Relaxed crystal structures

Li2BaGeS4 (I-42m), relaxed in PBEsol:
{"group": "I-42m", "cell": {"a": 6.614, "c": 7.985}, "sites": [["Ba", "2a", 0, 0, 0], ["Ge", "2b", 0, 0, 0.5], ["Li", "4d", 0, 0.5, 0.25], ["S", "8i", 0.1937, 0.1937, 0.3384]]}

LiAgB2S5 (C2221), relaxed in r2SCAN:
{"group": "C222_1", "cell": {"a": 16.327, "b": 6.472, "c": 6.993}, "sites": [["Li", "4a", 0.2337, 0, 0], ["Ag", "4a", 0.7835, 0, 0], ["B", "8c", 0.0848, 0.3545, 0.2515], ["S", "4b", 0, 0.1746, 0.25], ["S", "8c", 0.0638, 0.6278, 0.2503], ["S", "8c", 0.1907, 0.2731, 0.253]]}

LiAuB2S5 (C2221), relaxed in r2SCAN:
{"group": "C222_1", "cell": {"a": 16.931, "b": 6.406, "c": 7.164}, "sites": [["Li", "4a", 0.2398, 0, 0], ["Au", "4a", 0.8209, 0, 0], ["B", "8c", 0.0816, 0.3385, 0.2614], ["S", "4b", 0, 0.157, 0.25], ["S", "8c", 0.0614, 0.6137, 0.2556], ["S", "8c", 0.1847, 0.2577, 0.2743]]}

LiBS3 (Aea2), relaxed in r2SCAN:
{"group": "Aea2", "cell": {"a": 7.407, "b": 7.409, "c": 14.583}, "sites": [["Li", "8b", 0.2539, 0.2411, 0.25], ["B", "4a", 0, 0, 0.1236], ["B", "4a", 0, 0, 0.8795], ["S", "4a", 0, 0, 0.2462], ["S", "4a", 0, 0, 0.7569], ["S", "8b", 0.0985, 0.1925, 0.0654], ["S", "8b", 0.1911, 0.1013, 0.9377]]}

Li2RaZrS4 (I-42m), relaxed in r2SCAN:
{"group": "I-42m", "cell": {"a": 6.86, "c": 8.558}, "sites": [["Ra", "2a", 0, 0, 0], ["Zr", "2b", 0, 0, 0.5], ["Li", "4d", 0, 0.5, 0.25], ["S", "8i", 0.2002, 0.2002, 0.3323]]}

LiAgB2S4 (F222), relaxed in r2SCAN:
{"group": "F222", "cell": {"a": 6.949, "b": 6.958, "c": 15.143}, "sites": [["Li", "4a", 0, 0, 0], ["Ag", "4b", 0, 0, 0.5], ["B", "8h", 0.25, 0.25, 0.6765], ["S", "8h", 0.25, 0.25, 0.558], ["S", "8j", 0.541, 0.25, 0.25]]}
